Relaxed structures from a DFT study of Co substituting for Al at the Σ3 (112)[1-10] symmetric tilt grain boundary in CsCl-type NiAl

They can include metastable forms and reference structures, such as a clean host or a free molecule. Learned potentials proposed many of the starting structures, and made any amorphous part.

A slab (Al87CoNi88, net moment 2.4 μB), relaxed in r2SCAN with the first 24 atoms held:
176
Lattice="8.0999 4.9602 0 -8.0999 4.9602 0 0 0 37.57" pbc="T T F"
Al -3.037 2.486 18.064
Al 1.013 2.486 18.064
Ni -7.087 4.933 18.107
Ni -3.037 4.933 18.107
Ni 1.013 4.933 18.107
Ni 5.063 4.933 18.107
Al -3.037 7.446 18.064
Al 1.013 7.446 18.064
Al -1.012 0.849 19.371
Ni -5.062 3.335 19.375
Ni -1.012 3.335 19.375
Ni 3.038 3.335 19.375
Al -5.062 5.809 19.371
Al -1.012 5.809 19.371
Al 3.038 5.809 19.371
Ni -1.012 8.295 19.375
Ni -7.087 4.955 20.629
Ni -3.037 4.955 20.629
Ni 1.013 4.955 20.629
Ni 5.063 4.955 20.629
Al -3.037 2.508 20.678
Al 1.013 2.507 20.678
Al -3.037 7.468 20.678
Al 1.013 7.468 20.678
Al -3.099 4.081 6.534
Al 1.013 4.103 6.503
Al 5.06 4.103 6.504
Al 1.072 9.041 6.534
Ni 1.004 1.569 6.658
Ni -3.03 6.531 6.659
Ni 1.056 6.523 6.668
Ni 5.019 6.524 6.669
Al -1.027 2.466 7.501
Al 3.037 2.489 7.501
Al -0.999 7.426 7.501
Co 3.037 7.468 7.514
Ni -5.063 5 7.62
Ni -1.024 4.968 7.599
Ni 3.036 4.997 7.587
Ni 7.097 4.968 7.599
Al 1.005 0.808 8.847
Ni -3.024 3.282 8.821
Ni 0.998 3.285 8.808
Ni 5.075 3.284 8.809
Al -3.031 5.769 8.847
Al 1.013 5.769 8.841
Al 5.061 5.769 8.841
Ni 0.997 8.242 8.822
Al -5.063 4.139 9.926
Al -1.015 4.144 9.938
Al 3.037 4.144 9.925
Ni -5.062 6.637 9.938
Ni 3.037 6.649 9.926
Al -1.01 9.104 9.939
Ni -1.016 1.68 9.954
Ni -1.01 6.64 9.955
Al -3.039 2.475 11.142
Al 1.014 2.475 11.137
Ni -7.086 4.946 11.147
Ni -3.038 4.946 11.147
Ni 1.012 4.948 11.139
Ni 5.064 4.948 11.14
Al -3.039 7.436 11.137
Al 1.014 7.435 11.142
Al -1.011 0.828 12.296
Ni -5.062 3.31 12.279
Ni -1.012 3.302 12.287
Ni 3.038 3.309 12.276
Al -5.062 5.793 12.289
Al -1.013 5.788 12.296
Al 3.038 5.796 12.278
Ni -1.013 8.262 12.287
Ni 1.013 1.666 13.482
Al -3.037 4.141 13.467
Al 1.015 4.142 13.464
Al 5.062 4.142 13.464
Ni -3.038 6.626 13.481
Ni 1.014 6.625 13.481
Ni 5.062 6.624 13.481
Al 1.013 9.101 13.467
Al -1.012 2.484 14.646
Al 3.038 2.487 14.643
Ni -5.062 4.972 14.628
Ni -1.011 4.968 14.631
Ni 3.038 4.973 14.623
Ni 7.088 4.968 14.631
Al -1.012 7.444 14.646
Al 3.038 7.447 14.643
Al 1.013 0.831 15.807
Ni -3.036 3.327 15.789
Ni 1.014 3.328 15.788
Ni 5.064 3.327 15.788
Al -3.037 5.791 15.807
Al 1.014 5.791 15.807
Al 5.062 5.791 15.807
Ni 1.013 8.287 15.79
Ni -1.012 1.65 17.018
Al -5.062 4.142 16.985
Al -1.012 4.141 16.986
Al 3.038 4.142 16.984
Ni -5.062 6.612 17.016
Ni -1.012 6.61 17.018
Ni 3.038 6.612 17.016
Al -1.012 9.101 16.986
Ni -1.012 1.669 21.723
Ni -5.062 6.629 21.723
Ni -1.012 6.629 21.724
Ni 3.038 6.629 21.723
Al -5.062 4.16 21.757
Al -1.012 4.16 21.757
Al 3.038 4.16 21.757
Al -1.012 9.12 21.757
Al 1.013 0.85 22.933
Al -3.037 5.81 22.933
Al 1.013 5.81 22.933
Al 5.063 5.81 22.933
Ni -3.036 3.347 22.957
Ni 1.013 3.346 22.957
Ni 5.063 3.347 22.957
Ni 1.013 8.307 22.956
Al -1.012 2.504 24.09
Al 3.038 2.503 24.09
Ni -5.061 4.99 24.106
Ni -1.011 4.99 24.106
Ni 3.038 4.99 24.106
Ni 7.088 4.99 24.106
Al -1.012 7.464 24.09
Al 3.038 7.464 24.09
Ni 1.013 1.689 25.272
Al -3.037 4.169 25.287
Al 1.013 4.169 25.287
Al 5.063 4.169 25.287
Ni -3.037 6.649 25.272
Ni 1.013 6.649 25.272
Ni 5.063 6.649 25.272
Al 1.013 9.129 25.287
Al -1.012 0.849 26.434
Ni -5.062 3.314 26.431
Ni -1.012 3.314 26.431
Ni 3.038 3.314 26.431
Al -5.062 5.809 26.434
Al -1.012 5.809 26.434
Al 3.038 5.809 26.434
Ni -1.012 8.274 26.431
Al -3.037 2.522 27.633
Al 1.013 2.522 27.634
Ni -7.087 5.019 27.626
Ni -3.037 5.019 27.626
Ni 1.013 5.019 27.626
Ni 5.063 5.019 27.626
Al -3.037 7.482 27.633
Al 1.013 7.482 27.633
Al -5.062 4.145 28.73
Al -1.012 4.145 28.73
Al 3.038 4.145 28.73
Al -1.012 9.105 28.73
Ni -1.012 1.666 28.763
Ni -5.062 6.626 28.763
Ni -1.012 6.626 28.763
Ni 3.038 6.626 28.763
Ni -3.038 3.359 29.966
Ni 1.012 3.359 29.966
Ni 5.062 3.359 29.966
Ni 1.012 8.319 29.966
Al 1.012 0.858 30.068
Al -3.038 5.818 30.068
Al 1.012 5.818 30.068
Al 5.062 5.818 30.068
Ni -5.063 4.914 30.917
Ni -1.013 4.915 30.917
Ni 3.037 4.915 30.917
Ni 7.087 4.914 30.917
Al -1.013 2.483 31.066
Al 3.037 2.483 31.066
Al -1.013 7.443 31.066
Al 3.037 7.443 31.067

A slab (Al87CoNi88, net moment 2.5 μB), relaxed in r2SCAN with the first 24 atoms held:
176
Lattice="8.0999 4.9602 0 -8.0999 4.9602 0 0 0 37.57" pbc="T T F"
Al -3.037 2.486 18.064
Al 1.013 2.486 18.064
Ni -7.087 4.933 18.107
Ni -3.037 4.933 18.107
Ni 1.013 4.933 18.107
Ni 5.063 4.933 18.107
Al -3.037 7.446 18.064
Al 1.013 7.446 18.064
Al -1.012 0.849 19.371
Ni -5.062 3.335 19.375
Ni -1.012 3.335 19.375
Ni 3.038 3.335 19.375
Al -5.062 5.809 19.371
Al -1.012 5.809 19.371
Al 3.038 5.809 19.371
Ni -1.012 8.295 19.375
Ni -7.087 4.955 20.629
Ni -3.037 4.955 20.629
Ni 1.013 4.955 20.629
Ni 5.063 4.955 20.629
Al -3.037 2.508 20.678
Al 1.013 2.507 20.678
Al -3.037 7.468 20.678
Al 1.013 7.468 20.678
Al -3.039 4.103 6.503
Al 1.011 4.103 6.503
Al 5.061 4.103 6.503
Al 1.011 9.064 6.503
Ni 1.011 1.574 6.651
Ni -3.039 6.534 6.651
Ni 1.011 6.534 6.651
Ni 5.061 6.534 6.651
Al -1.013 2.48 7.501
Al 3.037 2.48 7.501
Al -1.013 7.44 7.501
Al 3.037 7.44 7.501
Ni -5.064 4.982 7.604
Ni -1.014 4.982 7.604
Ni 3.036 4.982 7.604
Ni 7.086 4.982 7.604
Al 1.012 0.807 8.84
Ni -3.038 3.287 8.805
Ni 1.012 3.287 8.805
Ni 5.062 3.287 8.805
Al -3.038 5.767 8.84
Al 1.012 5.767 8.84
Al 5.062 5.767 8.84
Ni 1.012 8.247 8.805
Ni -1.012 1.683 9.946
Al -5.063 4.146 9.935
Al -1.013 4.146 9.935
Al 3.037 4.146 9.935
Ni -5.062 6.643 9.946
Ni -1.012 6.643 9.946
Ni 3.038 6.643 9.946
Al -1.013 9.107 9.935
Al -3.037 2.472 11.135
Al 1.013 2.472 11.135
Ni -7.087 4.943 11.144
Ni -3.037 4.943 11.144
Ni 1.013 4.943 11.144
Ni 5.063 4.943 11.144
Al -3.037 7.433 11.135
Al 1.013 7.433 11.135
Al -1.012 0.83 12.292
Ni -5.062 3.303 12.279
Ni -1.012 3.303 12.279
Ni 3.038 3.303 12.279
Al -5.062 5.79 12.292
Al -1.012 5.79 12.292
Al 3.038 5.79 12.292
Ni -1.012 8.263 12.279
Ni 1.013 1.665 13.481
Al -3.037 4.14 13.465
Al 1.013 4.14 13.465
Al 5.063 4.14 13.465
Ni -3.037 6.626 13.481
Ni 1.013 6.625 13.481
Ni 5.063 6.626 13.481
Al 1.013 9.1 13.465
Al -1.012 2.484 14.644
Al 3.038 2.484 14.644
Ni -5.062 4.968 14.628
Ni -1.012 4.968 14.627
Ni 3.038 4.968 14.628
Ni 7.088 4.968 14.628
Al -1.012 7.444 14.645
Al 3.038 7.444 14.644
Al 1.013 0.83 15.806
Ni -3.037 3.326 15.788
Ni 1.014 3.326 15.788
Ni 5.063 3.326 15.789
Al -3.037 5.79 15.806
Al 1.013 5.79 15.806
Al 5.063 5.79 15.806
Ni 1.014 8.287 15.789
Ni -1.012 1.65 17.018
Al -5.062 4.141 16.985
Al -1.012 4.141 16.985
Al 3.038 4.141 16.985
Ni -5.062 6.611 17.017
Ni -1.012 6.611 17.018
Ni 3.038 6.611 17.017
Al -1.012 9.101 16.985
Ni -1.012 1.668 21.721
Ni -5.062 6.629 21.723
Ni -1.012 6.629 21.725
Ni 3.039 6.629 21.723
Al -5.062 4.16 21.758
Al -1.012 4.159 21.755
Al 3.038 4.16 21.758
Al -1.012 9.12 21.758
Al 1.012 0.849 22.934
Al -3.037 5.811 22.934
Al 1.014 5.81 22.934
Al 5.064 5.81 22.934
Ni -3.036 3.346 22.954
Ni 1.012 3.346 22.954
Ni 5.063 3.345 22.957
Ni 1.013 8.305 22.957
Al -1.012 2.499 24.09
Al 3.036 2.503 24.092
Ni -5.061 4.991 24.107
Ni -1.012 4.984 24.099
Ni 3.038 4.991 24.107
Ni 7.088 4.988 24.11
Al -1.012 7.462 24.092
Al 3.04 7.464 24.092
Ni 1.007 1.687 25.273
Al -3.037 4.168 25.285
Al 1.013 4.168 25.285
Al 5.062 4.17 25.287
Ni 5.068 6.647 25.273
Ni -3.038 6.652 25.276
Ni 1.014 6.651 25.276
Al 1.014 9.13 25.287
Ni -5.063 3.318 26.432
Ni -1.012 3.303 26.426
Ni 3.039 3.318 26.432
Al -5.067 5.813 26.435
Al -1.012 5.799 26.421
Al 3.042 5.812 26.436
Ni -1.012 8.264 26.418
Al -1.013 0.832 26.453
Al -3.037 2.528 27.632
Al 1.012 2.528 27.632
Ni -7.082 5.026 27.633
Ni -3.035 5.031 27.622
Ni 1.01 5.03 27.621
Ni 5.056 5.026 27.633
Al -3.024 7.501 27.638
Al 0.998 7.5 27.637
Al -1.013 4.142 28.723
Al -5.055 4.156 28.728
Al 3.029 4.156 28.728
Ni -1.013 6.615 28.746
Co -1.013 9.101 28.712
Ni -1.013 1.663 28.774
Ni -5.056 6.639 28.754
Ni 3.03 6.638 28.754
Ni -3.036 3.37 29.966
Ni 1.009 3.369 29.964
Ni 5.06 3.381 29.955
Ni 1.013 8.341 29.954
Al 1.027 0.874 30.056
Al -3.039 5.83 30.061
Al 1.013 5.83 30.059
Al 5.047 5.834 30.056
Ni -5.054 4.933 30.916
Ni -1.012 4.925 30.906
Ni 3.028 4.933 30.916
Ni 7.087 4.952 30.868
Al -1.013 7.47 31.014
Al -1.013 2.487 31.076
Al 3.05 2.503 31.057
Al 3.022 7.463 31.056

A slab (Al87CoNi88, net moment 2.4 μB), relaxed in r2SCAN with the first 24 atoms held:
176
Lattice="8.0999 4.9602 0 -8.0999 4.9602 0 0 0 37.57" pbc="T T F"
Al -3.037 2.486 18.064
Al 1.013 2.486 18.064
Ni -7.087 4.933 18.107
Ni -3.037 4.933 18.107
Ni 1.013 4.933 18.107
Ni 5.063 4.933 18.107
Al -3.037 7.446 18.064
Al 1.013 7.446 18.064
Al -1.012 0.849 19.371
Ni -5.062 3.335 19.375
Ni -1.012 3.335 19.375
Ni 3.038 3.335 19.375
Al -5.062 5.809 19.371
Al -1.012 5.809 19.371
Al 3.038 5.809 19.371
Ni -1.012 8.295 19.375
Ni -7.087 4.955 20.629
Ni -3.037 4.955 20.629
Ni 1.013 4.955 20.629
Ni 5.063 4.955 20.629
Al -3.037 2.508 20.678
Al 1.013 2.507 20.678
Al -3.037 7.468 20.678
Al 1.013 7.468 20.678
Al -3.039 4.104 6.503
Al 1.011 4.104 6.503
Al 5.061 4.104 6.503
Al 1.011 9.064 6.503
Ni 1.011 1.575 6.651
Ni -3.039 6.535 6.651
Ni 1.011 6.535 6.651
Ni 5.061 6.535 6.651
Al -1.013 2.48 7.501
Al 3.037 2.48 7.501
Al -1.013 7.44 7.501
Al 3.037 7.44 7.501
Ni -5.064 4.982 7.604
Ni -1.014 4.982 7.604
Ni 3.036 4.982 7.604
Ni 7.086 4.982 7.604
Al 1.012 0.807 8.84
Ni -3.038 3.287 8.805
Ni 1.012 3.287 8.805
Ni 5.062 3.287 8.805
Al -3.038 5.768 8.84
Al 1.012 5.768 8.84
Al 5.062 5.768 8.84
Ni 1.012 8.248 8.805
Ni -1.012 1.683 9.946
Al -5.063 4.147 9.935
Al -1.013 4.147 9.935
Al 3.037 4.147 9.935
Ni -5.062 6.643 9.946
Ni -1.012 6.643 9.946
Ni 3.038 6.643 9.946
Al -1.013 9.107 9.935
Al -3.037 2.473 11.135
Al 1.013 2.473 11.135
Ni -7.087 4.943 11.144
Ni -3.037 4.943 11.144
Ni 1.013 4.943 11.144
Ni 5.063 4.943 11.144
Al -3.037 7.433 11.135
Al 1.013 7.433 11.135
Al -1.012 0.83 12.292
Ni -5.062 3.303 12.279
Ni -1.012 3.303 12.279
Ni 3.038 3.303 12.279
Al -5.062 5.79 12.292
Al -1.012 5.79 12.292
Al 3.038 5.79 12.292
Ni -1.012 8.263 12.279
Ni 1.013 1.665 13.48
Al -3.037 4.14 13.465
Al 1.013 4.14 13.465
Al 5.063 4.14 13.465
Ni -3.037 6.625 13.48
Ni 1.013 6.625 13.48
Ni 5.063 6.625 13.481
Al 1.013 9.1 13.465
Al -1.012 2.484 14.644
Al 3.038 2.484 14.644
Ni -5.062 4.968 14.627
Ni -1.012 4.968 14.628
Ni 3.038 4.968 14.627
Ni 7.088 4.968 14.628
Al -1.012 7.444 14.644
Al 3.038 7.444 14.644
Al 1.013 0.831 15.806
Ni -3.037 3.327 15.789
Ni 1.013 3.327 15.789
Ni 5.063 3.327 15.789
Al -3.037 5.791 15.806
Al 1.013 5.791 15.806
Al 5.063 5.791 15.806
Ni 1.014 8.287 15.789
Ni -1.012 1.651 17.018
Al -5.062 4.141 16.985
Al -1.012 4.141 16.985
Al 3.038 4.141 16.985
Ni -5.062 6.612 17.018
Ni -1.012 6.611 17.018
Ni 3.038 6.612 17.018
Al -1.012 9.101 16.985
Ni -1.012 1.67 21.72
Ni -5.061 6.628 21.724
Ni -1.012 6.63 21.723
Ni 3.038 6.628 21.724
Al -5.062 4.159 21.756
Al -1.012 4.161 21.758
Al 3.038 4.159 21.757
Al -1.012 9.12 21.755
Al 1.013 0.85 22.931
Al -3.035 5.81 22.934
Al 1.012 5.81 22.934
Al 5.063 5.81 22.931
Ni -3.038 3.348 22.956
Ni 1.014 3.348 22.956
Ni 5.065 3.347 22.956
Ni 1.012 8.307 22.957
Al -1.012 2.501 24.085
Al 3.039 2.502 24.09
Ni -5.063 4.988 24.105
Ni -1.012 4.987 24.114
Ni 3.039 4.989 24.105
Ni 7.088 4.989 24.101
Al -1.012 7.462 24.094
Al 3.037 7.462 24.09
Ni 1.013 1.687 25.266
Al -3.038 4.169 25.289
Al 1.014 4.169 25.289
Al 5.065 4.166 25.287
Ni -3.037 6.649 25.272
Ni 1.013 6.649 25.273
Ni 5.062 6.647 25.266
Al 1.01 9.126 25.287
Al -1.013 0.843 26.427
Ni -5.061 3.314 26.429
Ni -1.012 3.306 26.423
Ni 3.037 3.314 26.429
Al -5.065 5.806 26.433
Al -1.012 5.806 26.441
Al 3.04 5.807 26.433
Ni -1.012 8.266 26.447
Al -3.041 2.517 27.628
Al 1.016 2.518 27.628
Ni -7.092 5.011 27.627
Ni -3.045 5.019 27.636
Ni 1.019 5.019 27.636
Ni 5.067 5.011 27.628
Al -3.042 7.477 27.635
Al 1.017 7.477 27.635
Ni -1.013 1.674 28.742
Al -5.071 4.14 28.738
Al -1.013 4.137 28.71
Al 3.045 4.14 28.738
Al -1.013 9.101 28.736
Ni -5.066 6.618 28.759
Ni -1.013 6.61 28.766
Ni 3.04 6.618 28.76
Ni -3.038 3.36 29.96
Ni 1.012 3.36 29.96
Ni 5.068 3.371 29.965
Ni 1.005 8.332 29.966
Al 1.017 0.863 30.065
Al -3.031 5.836 30.085
Al 1.005 5.836 30.085
Al 5.058 5.823 30.066
Ni -5.06 4.929 30.92
Ni -1.013 4.872 30.884
Ni 3.035 4.929 30.919
Ni 7.088 4.928 30.907
Co -1.014 7.428 31.016
Al -1.013 2.468 31.052
Al 3.049 2.498 31.062
Al 3.025 7.459 31.062
